Relaxed structures from a DFT study of these cases:
- an S vacancy with added 2 F near the interface of amorphous SiO2 on monolayer MoS2
- an S vacancy near the interface of amorphous SiO2 on monolayer MoS2

They can include metastable forms and reference structures, such as a clean host or a free molecule. Learned potentials proposed many of the starting structures, and made any amorphous part.

A periodic cell (F2H8Mo16O86S31Si41, charge -1, net moment 1 μB), relaxed in HSE06+D3(BJ):
184
Lattice="12.6898 0 0 0 10.9897 0 0 0 22.2049" pbc="T T T"
S 0.636 5.729 1.396
S 3.912 5.721 1.394
S 0.664 0.214 1.458
S 3.877 0.213 1.452
S 7.039 0.195 1.479
S 10.199 0.191 1.477
S 5.442 2.904 1.474
S 8.625 2.923 1.491
S 11.803 2.905 1.478
S 2.268 2.959 1.462
S 7.043 5.665 1.478
S 10.213 5.667 1.484
S 2.286 8.445 1.482
S 8.626 8.438 1.471
S 11.769 8.443 1.46
S 5.468 8.45 1.452
Mo 2.269 4.866 2.859
Mo 0.708 2.009 3.004
Mo 3.843 2.013 2.993
Mo 7.03 2.015 3.026
Mo 10.215 2.012 3.028
Mo 5.438 4.751 2.992
Mo 8.629 4.757 3.018
Mo 11.807 4.757 2.999
Mo 0.672 7.524 2.982
Mo 3.888 7.524 2.979
Mo 7.036 7.517 2.994
Mo 10.206 7.511 3.006
Mo 2.272 10.291 2.984
Mo 5.448 10.265 3.006
Mo 8.616 10.257 3.013
Mo 11.788 10.262 3.008
F 2.28 2.644 4.294
S 0.69 0.193 4.54
S 3.851 0.206 4.515
S 10.197 0.169 4.543
S 5.408 2.935 4.54
S 11.835 2.941 4.53
S 0.727 5.664 4.503
S 3.824 5.661 4.49
S 7.023 5.678 4.534
S 10.22 5.674 4.544
S 2.28 8.441 4.51
S 5.453 8.425 4.535
S 8.612 8.417 4.541
S 11.794 8.425 4.542
S 7.028 0.18 4.558
S 8.625 2.93 4.564
O 11.029 1.468 7.027
O 4.484 10.069 7.172
H 3.704 10.64 7.248
H 10.772 0.629 7.409
F 2.183 0.936 7.565
H 12.024 6.87 7.555
H 10.088 8.29 7.639
O 9.504 9.062 7.606
O 10.958 4.004 7.654
O 0.599 2.74 7.781
O 11.123 6.688 7.827
Si 11.694 2.595 7.988
O 7.005 9.761 7.96
Si 5.497 10.136 8.424
Si 10.898 5.282 8.645
Si 8.292 9.08 8.674
Si 1.68 1.975 8.806
O 5.407 0.614 9.086
O 3.269 2.287 9.123
O 9.404 5.388 9.243
O 7.984 7.595 9.22
O 11.388 2.184 9.543
O 5.126 9.014 9.529
O 0.895 0.726 9.594
O 6.734 5.373 9.593
O 5.685 3.101 9.701
O 12.056 5.092 9.734
Si 4.657 1.867 9.77
Si 8.116 6.14 9.863
O 8.667 9.951 9.974
O 1.227 3.179 10.157
Si 12.191 1.015 10.335
O 11.169 10.728 10.317
Si 5.674 4.518 10.45
O 4.235 5.207 10.373
O 1.737 5.794 10.394
Si 0.655 4.588 10.593
Si 9.68 10.713 10.94
O 3.487 7.631 10.988
Si 4.437 8.905 10.965
O 9.119 1.242 11.111
Si 3.127 6.08 11.126
O 3.507 10.19 11.253
O 4.471 1.599 11.36
O 8.231 6.084 11.479
O 12.492 1.313 11.904
O 10.666 5.894 11.996
O 5.975 4.401 12.052
O 5.601 8.837 12.106
Si 3.768 0.46 12.236
O 9.215 3.624 12.209
O 0.247 4.763 12.201
Si 8.671 2.112 12.39
Si 9.25 5.242 12.393
O 9.693 10.025 12.419
O 7.057 2.133 12.514
O 0.815 9.909 12.526
O 3.043 5.751 12.723
Si 0.83 0.52 12.848
O 2.365 1.014 12.791
O 12.688 7.412 12.77
Si 12.028 5.934 12.853
Si 6.167 3.288 13.198
Si 5.85 9.73 13.437
O 4.756 10.925 13.416
Si 0.782 8.616 13.489
O 7.34 10.315 13.523
O 9.169 1.253 13.696
Si 8.912 10.627 13.712
O 2.287 8.07 13.792
O 4.791 2.76 13.875
O 9.001 5.523 13.954
Si 2.8 6.561 14.091
O 0.311 0.737 14.359
O 11.562 5.783 14.411
O 7.015 3.861 14.467
O 5.663 8.804 14.734
O 4.209 6.606 14.902
O 0.125 9.144 14.896
O 1.665 5.875 15.045
Si 10.087 5.922 15.07
O 9.461 9.964 15.068
Si 4.224 2.811 15.389
O 2.934 3.739 15.424
O 9.572 7.377 15.54
Si 0.356 10.624 15.531
Si 4.929 7.784 15.726
O 3.805 1.347 15.906
Si 6.914 3.622 16.059
Si 1.897 4.718 16.148
Si 9.346 8.823 16.2
O 1.805 10.653 16.237
O 10.098 4.909 16.329
O 5.346 3.424 16.387
O 7.711 2.269 16.504
O 11.963 0.094 16.596
O 0.617 3.826 16.622
O 3.811 8.59 16.574
O 6.03 7.236 16.796
O 7.567 4.832 16.92
Si 2.786 0.704 16.971
O 7.909 9.017 16.952
O 10.534 8.93 17.268
O 2.51 5.362 17.512
O 9.753 0.99 17.583
Si 9.068 4.796 17.566
O 1.947 1.841 17.745
Si 6.767 8.257 17.834
Si 11.298 0.712 17.914
Si 8.538 1.993 17.877
Si 0.732 2.891 17.964
Si 3.935 9.252 18.042
O 3.646 10.841 18.036
O 12.074 2.079 18.308
O 9.194 3.399 18.362
O 5.521 9.124 18.461
O 9.402 5.995 18.565
O 0.037 8.379 18.625
Si 11.227 8.998 18.716
H 6.828 0.885 18.828
O 7.579 1.435 19.049
O 2.809 8.548 18.963
Si 2.159 5.148 19.088
O 7.547 7.671 19.118
O 11.37 10.579 19.09
O 1.126 3.886 19.181
Si 1.355 8.064 19.53
Si 8.995 7.132 19.633
O 1.444 6.457 19.7
O 10.209 8.211 19.711
O 3.544 4.847 19.864
H 3.585 5.007 20.808
O 1.038 8.82 20.912
O 8.825 6.56 21.123
H 7.995 6.154 21.381
H 1.654 8.739 21.649

A periodic cell (F2H8Mo16O86S31Si41, charge -2), relaxed in HSE06+D3(BJ):
184
Lattice="12.6898 0 0 0 10.9897 0 0 0 22.2049" pbc="T T T"
S 5.294 2.863 1.326
S 3.625 10.983 1.337
S 6.807 0.069 1.408
S 9.982 0.093 1.444
S 2.03 2.84 1.438
S 8.412 2.845 1.414
S 6.801 5.577 1.426
S 5.195 8.279 1.428
S 0.434 0.14 1.471
S 11.573 2.833 1.45
S 0.469 5.588 1.465
S 3.569 5.554 1.461
S 9.989 5.586 1.458
S 2.039 8.311 1.487
S 8.386 8.323 1.453
S 11.557 8.352 1.467
Mo 3.708 1.876 2.738
Mo 6.809 1.923 2.921
Mo 5.214 4.641 2.939
Mo 5.204 10.133 2.928
Mo 9.962 1.928 2.977
Mo 0.453 1.977 3.01
Mo 1.991 4.632 3.017
Mo 8.386 4.666 2.967
Mo 11.554 4.678 2.987
Mo 0.441 7.425 3.004
Mo 3.62 7.386 2.996
Mo 6.789 7.397 2.968
Mo 9.971 7.418 2.993
Mo 2.044 10.176 2.962
Mo 8.383 10.165 2.963
Mo 11.554 10.189 3.004
S 3.62 0.185 4.411
S 5.138 2.789 4.426
F 1.623 3.072 4.398
S 0.487 0.129 4.525
S 6.773 0.093 4.467
S 9.941 0.099 4.517
S 8.356 2.833 4.5
S 11.529 2.858 4.506
S 3.629 5.516 4.515
S 0.432 5.6 4.54
S 6.78 5.562 4.495
S 9.956 5.582 4.523
S 5.208 8.328 4.505
S 8.362 8.332 4.504
S 2.046 8.351 4.522
S 11.546 8.351 4.536
H 11.834 0.832 6.718
O 11.19 1.398 7.146
O 4.588 10.18 7.091
H 3.814 10.758 7.131
H 11.897 6.673 7.16
O 9.489 8.929 7.514
F 2.247 1.031 7.576
H 10.089 8.17 7.574
O 10.953 3.976 7.707
O 11.133 6.646 7.74
O 0.677 2.827 7.821
Si 11.78 2.619 8.031
O 7.059 9.78 7.96
Si 5.549 10.181 8.377
Si 10.934 5.295 8.643
Si 8.352 9.081 8.636
Si 1.771 2.058 8.83
O 5.481 0.634 9.1
O 3.365 2.34 9.152
O 9.465 5.459 9.296
O 7.992 7.647 9.294
O 5.091 9.041 9.437
O 0.997 0.807 9.626
O 11.489 2.268 9.608
O 6.783 5.405 9.643
O 12.123 5.156 9.715
Si 4.746 1.888 9.789
O 5.788 3.113 9.752
Si 8.159 6.188 9.906
O 8.811 9.993 9.882
O 1.336 3.269 10.172
O 11.284 10.783 10.348
Si 12.287 1.077 10.362
O 4.283 5.179 10.43
O 1.805 5.882 10.418
Si 5.742 4.529 10.499
Si 0.722 4.667 10.583
Si 4.525 8.942 10.923
Si 9.769 10.754 10.892
O 9.175 1.271 11.083
O 3.641 7.629 11.056
Si 3.2 6.099 11.165
O 3.569 10.197 11.266
O 4.558 1.601 11.377
O 8.273 6.121 11.524
O 12.595 1.368 11.934
O 10.714 5.938 12.011
O 5.764 8.949 11.986
O 6.05 4.418 12.104
Si 3.85 0.463 12.247
O 9.279 3.654 12.198
O 0.302 4.823 12.192
Si 8.749 2.136 12.372
Si 9.306 5.268 12.408
O 9.749 10.046 12.367
O 7.137 2.148 12.535
O 0.89 9.947 12.551
O 2.46 1.032 12.817
O 3.078 5.764 12.759
O 0.038 7.463 12.791
Si 0.921 0.558 12.871
Si 12.081 5.979 12.858
Si 6.248 3.293 13.238
Si 5.963 9.751 13.382
O 4.84 10.92 13.422
Si 0.839 8.654 13.513
O 7.434 10.362 13.538
O 9.28 1.279 13.666
Si 9.014 10.654 13.679
O 2.334 8.087 13.821
O 4.868 2.765 13.908
O 9.065 5.525 13.975
Si 2.848 6.579 14.126
O 0.408 0.781 14.382
O 11.625 5.805 14.418
O 7.099 3.841 14.515
O 5.771 8.735 14.606
O 4.258 6.617 14.93
O 0.182 9.19 14.915
O 9.592 9.984 15.019
O 1.719 5.901 15.092
Si 10.153 5.943 15.082
Si 4.285 2.827 15.417
O 3.007 3.774 15.441
O 9.646 7.404 15.538
Si 0.412 10.669 15.553
Si 5.028 7.814 15.682
O 3.838 1.37 15.925
Si 6.979 3.618 16.11
Si 1.969 4.739 16.186
Si 9.428 8.867 16.169
O 10.166 4.936 16.344
O 1.837 10.685 16.301
O 5.406 3.436 16.418
O 3.946 8.7 16.496
O 11.987 0.16 16.577
O 7.766 2.268 16.577
O 0.686 3.845 16.651
O 6.13 7.285 16.756
O 7.971 9.094 16.867
Si 2.84 0.733 17.014
O 7.639 4.835 16.957
O 10.598 8.974 17.257
Si 9.146 4.814 17.589
O 2.585 5.367 17.554
O 9.803 0.986 17.668
O 2.015 1.877 17.793
Si 6.86 8.327 17.786
Si 11.366 0.738 17.934
Si 8.603 2.013 17.941
Si 0.794 2.921 18.001
Si 4.027 9.283 18.006
O 3.702 10.863 18.064
O 12.133 2.107 18.328
O 9.299 3.417 18.378
O 5.6 9.141 18.439
O 9.493 6.004 18.589
O 0.126 8.387 18.559
Si 11.325 9.015 18.693
O 2.892 8.514 18.862
O 7.686 7.769 19.042
O 7.572 1.461 19.05
Si 2.219 5.17 19.133
O 11.49 10.59 19.086
O 1.166 3.922 19.216
Si 1.443 8.092 19.483
Si 9.082 7.171 19.616
O 1.503 6.492 19.716
O 10.312 8.242 19.696
O 3.59 4.859 19.918
H 7.826 1.414 19.971
O 1.14 8.919 20.822
H 3.615 4.957 20.872
O 8.81 6.524 21.05
H 1.626 8.741 21.638
H 8.631 7.115 21.79

A periodic cell (F2H8Mo16O86S31Si41, charge -2, net moment 2 μB), relaxed in HSE06+D3(BJ):
184
Lattice="12.6898 0 0 0 10.9897 0 0 0 22.2049" pbc="T T T"
S 5.002 0.026 1.441
S 3.46 2.792 1.394
S 6.606 2.778 1.446
S 5.013 5.528 1.444
S 11.321 5.534 1.41
S 1.865 5.553 1.398
S 3.442 8.26 1.449
S 1.831 10.978 1.399
S 8.169 0.032 1.455
S 11.323 0.049 1.452
S 9.775 2.747 1.458
S 0.251 2.78 1.455
S 8.175 5.518 1.463
S 0.23 8.265 1.455
S 6.591 8.274 1.456
S 9.751 8.289 1.452
Mo 1.892 1.829 2.874
Mo 0.255 4.672 2.882
Mo 5.007 1.87 2.964
Mo 8.176 1.86 2.995
Mo 11.339 1.853 3.006
Mo 3.421 4.609 2.968
Mo 6.59 4.606 2.986
Mo 9.768 4.588 2.985
Mo 11.327 7.346 2.971
Mo 1.844 7.351 2.97
Mo 5.005 7.353 2.99
Mo 8.183 7.358 2.988
Mo 0.229 10.107 2.973
Mo 3.409 10.091 2.967
Mo 6.583 10.11 2.986
Mo 9.751 10.1 2.993
F 12.676 2.636 4.352
S 4.981 0.045 4.5
S 8.165 0.029 4.532
S 11.341 0.013 4.509
S 1.813 0.064 4.488
S 3.377 2.772 4.488
S 6.578 2.775 4.523
S 9.764 2.772 4.533
S 1.812 5.493 4.494
S 4.997 5.516 4.518
S 8.184 5.516 4.521
S 11.379 5.493 4.494
S 0.238 8.263 4.5
S 3.408 8.271 4.521
S 6.592 8.271 4.514
S 9.764 8.262 4.528
H 5.848 8.934 6.591
O 11.893 1.575 6.986
H 12.114 0.618 7.114
O 5.478 9.494 7.282
F 12.434 10.149 7.445
H 11.554 9.595 7.615
O 11.78 4.064 7.703
O 11.913 6.692 7.794
H 11.341 7.508 7.796
O 10.511 8.856 7.81
O 1.45 2.795 7.913
Si 12.491 2.652 7.978
O 8.018 9.843 8.023
Si 6.471 10.077 8.401
Si 11.634 5.381 8.632
O 6.066 0.64 8.653
Si 9.253 9.027 8.726
O 3.903 2.173 8.88
Si 2.34 2.37 9.193
O 8.678 7.582 9.232
O 10.131 5.356 9.285
Si 5.354 1.797 9.498
O 6.32 3.081 9.504
O 7.416 5.356 9.54
O 12.207 2.24 9.562
O 1.743 0.941 9.748
O 0.076 5.181 9.8
Si 8.816 6.117 9.832
O 6.247 9.321 9.811
O 9.545 9.826 10.121
Si 6.339 4.462 10.324
O 4.847 5.063 10.319
Si 0.253 1.077 10.398
O 2.1 3.489 10.367
O 12.005 10.757 10.447
O 2.459 6.065 10.471
Si 1.361 4.894 10.693
O 4.557 7.576 10.76
Si 5.342 8.92 11.047
Si 10.499 10.693 11.033
O 5.197 1.451 11.076
Si 3.94 6.146 11.08
O 9.91 1.225 11.153
O 4.23 10.054 11.357
O 8.886 6.043 11.463
O 6.659 4.329 11.92
O 0.56 1.471 11.958
O 11.34 5.986 12.027
Si 4.528 0.449 12.133
O 9.959 3.649 12.226
O 0.978 5.006 12.294
O 6.319 8.769 12.34
Si 9.423 2.132 12.392
Si 9.94 5.273 12.386
O 7.8 2.127 12.464
O 1.542 10.062 12.523
O 10.52 10.082 12.552
O 3.164 1.11 12.677
O 3.891 5.92 12.699
O 0.611 7.617 12.772
Si 1.623 0.663 12.855
Si 12.677 6.134 12.903
Si 6.878 3.279 13.111
O 5.562 0.068 13.33
Si 1.481 8.767 13.473
Si 6.598 9.826 13.531
O 8.105 10.361 13.55
O 9.894 1.327 13.741
O 2.98 8.185 13.729
O 5.483 2.772 13.77
Si 9.666 10.699 13.784
O 9.683 5.574 13.946
Si 3.565 6.711 14.064
O 1.213 0.885 14.398
O 7.699 3.889 14.379
O 12.225 5.992 14.459
O 4.951 6.826 14.909
O 6.351 9.083 14.935
O 0.856 9.293 14.889
O 2.433 5.992 14.998
Si 10.726 6.033 15.078
O 10.152 10.072 15.175
Si 4.903 2.845 15.282
O 3.653 3.83 15.313
O 10.146 7.465 15.545
Si 1.084 10.755 15.553
O 4.426 1.399 15.804
Si 5.634 7.958 15.829
Si 7.6 3.669 15.977
Si 2.647 4.811 16.086
O 6.034 3.429 16.287
O 10.761 4.998 16.316
Si 10.045 8.898 16.268
O 2.459 10.725 16.392
O 12.595 0.245 16.505
O 8.423 2.348 16.457
O 1.35 3.937 16.554
O 4.482 8.68 16.702
O 8.213 4.91 16.822
O 6.74 7.384 16.882
Si 3.492 0.82 16.983
O 8.658 9.118 17.102
O 11.321 8.944 17.236
Si 9.692 4.913 17.525
O 3.278 5.42 17.455
O 10.441 1.122 17.608
O 2.692 2.001 17.724
Si 11.993 0.83 17.873
Si 9.204 2.107 17.866
Si 1.447 3.022 17.916
O 4.42 0.027 18.033
Si 7.473 8.381 17.953
Si 4.645 9.419 18.134
O 0.109 2.187 18.244
O 9.814 3.535 18.352
O 10 6.164 18.461
O 6.233 9.278 18.54
O 0.761 8.473 18.712
Si 11.95 9.079 18.713
H 7.534 0.923 18.826
O 8.221 1.559 19.017
Si 2.91 5.238 19.038
O 12.086 10.676 19.024
O 1.811 4.031 19.124
O 3.499 8.799 19.077
O 8.21 7.786 19.257
O 2.238 6.569 19.632
Si 2.094 8.176 19.616
Si 9.689 7.215 19.652
O 10.895 8.316 19.685
O 4.284 4.881 19.798
H 4.323 4.925 20.756
O 9.684 6.514 21.078
O 1.899 8.834 21.059
H 8.912 6.161 21.529
H 1.212 8.55 21.675

A periodic cell (F2H8Mo16O86S31Si41, charge -3, net moment 1 μB), relaxed in HSE06+D3(BJ):
184
Lattice="12.6898 0 0 0 10.9897 0 0 0 22.2049" pbc="T T T"
S 2.167 2.574 1.228
S 5.438 2.661 1.19
S 3.778 10.777 1.199
S 8.558 2.648 1.298
S 6.936 5.382 1.308
S 10.137 5.385 1.348
S 5.356 8.086 1.294
S 0.566 10.925 1.349
S 6.961 10.86 1.29
S 10.126 10.878 1.334
S 11.726 2.63 1.352
S 3.654 5.338 1.361
S 0.627 5.365 1.377
S 2.174 8.109 1.353
S 8.531 8.129 1.36
S 11.695 8.145 1.352
Mo 3.835 1.682 2.591
Mo 6.946 1.724 2.797
Mo 5.346 4.433 2.805
Mo 5.357 9.935 2.801
Mo 2.188 9.977 2.823
Mo 10.103 1.72 2.86
Mo 0.645 1.766 2.891
Mo 2.1 4.255 2.894
Mo 8.523 4.471 2.851
Mo 11.692 4.475 2.887
Mo 0.588 7.246 2.884
Mo 3.776 7.23 2.862
Mo 6.924 7.201 2.858
Mo 10.117 7.214 2.887
Mo 8.526 9.971 2.86
Mo 11.694 9.977 2.891
S 5.263 2.595 4.291
S 3.759 10.985 4.266
S 8.492 2.635 4.377
S 11.683 2.639 4.391
F 1.727 2.803 4.414
S 3.721 5.301 4.357
S 0.585 5.395 4.429
S 6.901 5.355 4.373
S 10.094 5.379 4.416
S 5.351 8.14 4.396
S 8.504 8.131 4.396
S 11.697 8.141 4.43
S 2.197 8.162 4.389
S 0.643 10.907 4.403
S 6.909 10.892 4.351
S 10.096 10.889 4.408
H 11.1 1.332 6.385
H 11.624 6.683 6.947
H 3.802 10.793 7.038
O 4.575 10.217 7.075
O 10.985 1.441 7.33
O 9.4 8.99 7.544
F 2.219 1.125 7.624
H 10.015 8.242 7.578
O 11.052 6.74 7.717
O 0.573 2.862 7.845
O 10.906 4.078 7.758
Si 11.677 2.684 8.084
O 7.004 9.883 8.052
Si 5.472 10.251 8.397
Si 10.886 5.415 8.654
Si 8.294 9.152 8.685
Si 1.704 2.142 8.843
O 5.364 0.7 9.123
O 3.29 2.456 9.212
O 9.426 5.57 9.344
O 7.896 7.725 9.344
O 4.982 9.11 9.449
O 0.965 0.904 9.691
O 11.43 2.348 9.675
O 12.079 5.323 9.732
O 6.734 5.451 9.691
Si 4.662 1.961 9.827
O 5.734 3.164 9.814
Si 8.097 6.265 9.94
O 8.8 10.031 9.941
O 1.257 3.392 10.173
Si 12.251 1.168 10.416
O 11.263 10.861 10.421
O 4.237 5.223 10.524
O 1.776 5.994 10.47
Si 5.7 4.579 10.559
Si 0.668 4.793 10.59
Si 9.744 10.815 10.942
Si 4.491 9.016 10.959
O 9.13 1.327 11.132
Si 3.163 6.164 11.244
O 3.665 7.677 11.17
O 3.51 10.242 11.338
O 4.493 1.655 11.418
O 8.204 6.197 11.561
O 12.564 1.46 11.992
O 10.645 6.018 12.039
O 5.773 9.079 11.973
O 9.217 3.725 12.237
O 6.027 4.468 12.165
O 0.244 4.928 12.204
Si 3.802 0.518 12.3
Si 8.707 2.199 12.415
Si 9.24 5.343 12.435
O 9.723 10.114 12.424
O 7.094 2.191 12.583
O 0.836 10.027 12.614
O 2.999 5.824 12.836
O 12.647 7.559 12.839
Si 0.876 0.638 12.931
O 2.422 1.092 12.89
Si 12.016 6.066 12.877
Si 6.212 3.337 13.295
Si 5.946 9.826 13.4
O 4.809 10.981 13.469
Si 0.77 8.735 13.574
O 7.407 10.447 13.597
O 9.253 1.354 13.714
Si 8.989 10.728 13.732
O 2.255 8.149 13.89
O 4.823 2.824 13.96
O 8.996 5.611 14
Si 2.784 6.646 14.201
O 0.364 0.865 14.442
O 11.571 5.864 14.435
O 7.072 3.857 14.578
O 5.758 8.759 14.582
O 4.206 6.694 14.982
O 0.113 9.278 14.975
Si 10.101 6.002 15.101
O 9.563 10.051 15.07
O 1.678 5.975 15.197
Si 4.235 2.884 15.468
O 2.969 3.847 15.498
O 9.622 7.465 15.581
Si 0.345 10.757 15.617
Si 5.009 7.892 15.698
O 3.77 1.43 15.967
Si 6.94 3.654 16.175
Si 9.403 8.928 16.217
Si 1.945 4.802 16.279
O 10.106 4.954 16.326
O 1.763 10.76 16.381
O 5.364 3.474 16.471
O 3.954 8.828 16.49
O 11.912 0.267 16.624
O 7.727 2.321 16.682
O 0.657 3.914 16.739
O 6.1 7.359 16.781
O 7.946 9.151 16.911
O 7.59 4.893 16.995
Si 2.788 0.799 17.078
O 10.574 9.045 17.3
Si 9.111 4.889 17.596
O 2.584 5.399 17.647
O 9.758 1.065 17.795
Si 6.831 8.385 17.831
O 1.985 1.948 17.868
Si 11.327 0.811 18.014
Si 4.003 9.352 18.025
Si 8.569 2.109 18.057
Si 0.764 2.99 18.093
O 3.667 10.928 18.111
O 12.103 2.174 18.409
O 9.277 3.525 18.434
O 9.489 6.139 18.501
O 5.57 9.205 18.472
O 0.094 8.434 18.59
Si 11.299 9.071 18.741
O 2.861 8.544 18.826
O 7.65 7.821 19.087
O 11.48 10.642 19.136
O 7.545 1.602 19.189
Si 2.203 5.227 19.233
O 1.139 3.986 19.305
Si 1.425 8.156 19.505
Si 9.064 7.216 19.621
O 10.274 8.305 19.735
O 1.474 6.561 19.764
O 3.558 4.926 20.036
H 7.76 1.654 20.12
O 1.17 9.031 20.816
H 3.582 5.008 20.998
O 8.828 6.439 20.985
H 1.628 8.815 21.643
H 8.678 6.949 21.794

A periodic cell (F2H8Mo16O86S31Si41, charge +1, net moment 1 μB), relaxed in HSE06+D3(BJ):
184
Lattice="12.6898 0 0 0 10.9897 0 0 0 22.2049" pbc="T T T"
S 2.546 2.721 1.512
S 5.723 2.69 1.512
S 8.886 2.7 1.505
S 12.036 2.714 1.457
S 7.304 5.45 1.522
S 1.012 5.468 1.515
S 4.126 5.469 1.519
S 10.487 5.458 1.506
S 2.581 8.194 1.531
S 5.727 8.213 1.531
S 8.902 8.208 1.528
S 12.066 8.175 1.528
S 0.947 10.917 1.499
S 7.314 10.944 1.528
S 10.47 10.932 1.516
S 4.174 10.982 1.515
Mo 0.923 1.795 2.96
Mo 4.142 1.815 3.044
Mo 10.474 1.789 3.037
Mo 8.903 4.529 3.045
Mo 12.086 4.547 3.029
Mo 2.592 10.04 3.045
Mo 7.314 1.79 3.06
Mo 2.58 4.541 3.055
Mo 5.715 4.531 3.051
Mo 0.981 7.286 3.065
Mo 4.151 7.287 3.077
Mo 7.318 7.286 3.056
Mo 10.482 7.273 3.061
Mo 5.731 10.05 3.074
Mo 8.894 10.028 3.067
Mo 12.051 10.004 3.063
F 2.747 2.818 4.331
S 12.089 2.72 4.528
S 0.981 10.988 4.452
S 4.145 0.01 4.589
S 5.719 2.707 4.591
S 8.907 2.706 4.59
S 0.981 5.432 4.586
S 4.144 5.444 4.602
S 7.315 5.443 4.585
S 10.491 5.436 4.579
S 2.566 8.213 4.602
S 5.746 8.205 4.6
S 8.896 8.188 4.602
S 12.066 8.177 4.603
S 7.318 10.956 4.61
S 10.467 10.952 4.583
F 0.977 10.768 6.04
O 11.06 1.487 7.071
H 4.548 8.634 7.135
O 4.53 9.577 7.301
H 10.727 0.669 7.446
O 10.95 4.045 7.679
H 11.988 6.96 7.735
H 10.125 8.315 7.704
O 9.57 9.11 7.692
O 0.587 2.777 7.908
O 11.066 6.725 7.851
Si 11.646 2.635 8.043
O 7.102 9.87 7.98
Si 5.564 10.119 8.428
O 5.21 0.685 8.646
Si 10.807 5.327 8.668
Si 8.323 9.097 8.721
O 3.044 2.173 8.859
O 7.917 7.591 9.143
Si 1.491 2.358 9.204
O 9.292 5.374 9.203
Si 4.504 1.85 9.502
O 5.458 3.14 9.456
O 6.587 5.399 9.506
O 11.339 2.265 9.603
O 0.856 0.936 9.727
O 11.96 5.17 9.781
Si 7.988 6.137 9.809
O 5.417 9.305 9.804
O 8.673 9.877 10.083
Si 5.504 4.508 10.309
O 4.027 5.141 10.283
Si 12.085 1.085 10.44
O 1.247 3.475 10.367
O 1.623 6.06 10.446
O 11.125 10.778 10.393
Si 0.544 4.889 10.726
O 3.656 7.645 10.726
Si 9.627 10.729 11.031
O 9.053 1.261 11.133
O 4.357 1.527 11.076
Si 3.103 6.193 11.07
Si 4.48 8.959 11.055
O 3.405 10.135 11.306
O 8.094 6.08 11.421
O 5.833 4.364 11.893
O 12.393 1.472 11.979
O 10.529 5.986 12.011
Si 3.692 0.508 12.131
O 9.115 3.677 12.205
O 0.148 5.012 12.303
O 5.451 8.796 12.341
Si 8.57 2.162 12.391
Si 9.118 5.297 12.385
O 6.951 2.162 12.455
O 0.7 10.082 12.518
O 9.653 10.098 12.525
O 2.313 1.153 12.651
O 3.07 5.96 12.678
O 12.479 7.627 12.771
Si 0.789 0.676 12.877
Si 11.849 6.15 12.922
Si 6.032 3.32 13.103
O 4.721 0.106 13.317
Si 0.652 8.786 13.477
Si 5.743 9.854 13.538
O 7.258 10.373 13.546
O 9.052 1.342 13.721
O 4.633 2.816 13.748
O 2.16 8.221 13.707
Si 8.816 10.715 13.782
O 8.844 5.615 13.932
Si 2.73 6.743 14.052
O 0.393 0.9 14.415
O 6.85 3.932 14.368
O 11.378 6.006 14.465
O 1.566 6.016 14.937
O 4.099 6.847 14.919
O 5.483 9.116 14.936
O 0.031 9.308 14.893
Si 9.878 6.057 15.085
O 9.332 10.089 15.159
Si 4.052 2.878 15.264
O 2.82 3.882 15.302
O 9.307 7.488 15.555
Si 0.245 10.767 15.569
O 3.554 1.433 15.769
Si 4.783 7.983 15.836
Si 6.758 3.691 15.966
Si 1.776 4.848 16.041
O 5.192 3.433 16.281
O 9.9 5.018 16.32
Si 9.218 8.926 16.267
O 7.601 2.374 16.424
O 1.606 10.752 16.43
O 11.738 0.254 16.5
O 0.496 3.952 16.513
O 3.635 8.702 16.721
O 7.354 4.926 16.835
O 5.902 7.421 16.883
Si 2.65 0.861 16.974
O 7.829 9.162 17.092
O 10.49 8.958 17.249
O 2.378 5.498 17.406
Si 8.837 4.922 17.531
O 9.592 1.126 17.627
O 1.869 2.054 17.727
Si 8.354 2.118 17.846
Si 11.151 0.849 17.868
Si 0.598 3.056 17.884
Si 6.644 8.426 17.938
O 3.6 0.083 18.02
Si 3.822 9.474 18.129
O 11.963 2.206 18.233
O 8.952 3.542 18.36
O 9.153 6.15 18.504
O 5.41 9.329 18.538
O 12.643 8.514 18.74
Si 11.13 9.102 18.717
H 6.731 0.861 18.764
O 7.331 1.577 18.974
Si 2.062 5.278 18.992
O 11.267 10.701 19.033
O 0.952 4.083 19.088
O 2.678 8.887 19.111
O 7.389 7.83 19.244
H 4.004 4.268 19.409
Si 8.863 7.255 19.64
Si 1.292 8.203 19.62
O 1.473 6.607 19.673
O 10.081 8.335 19.702
O 3.42 4.919 19.797
O 8.803 6.61 21.118
O 1.024 8.718 21.137
H 8.072 6.02 21.312
H 1.026 9.665 21.28
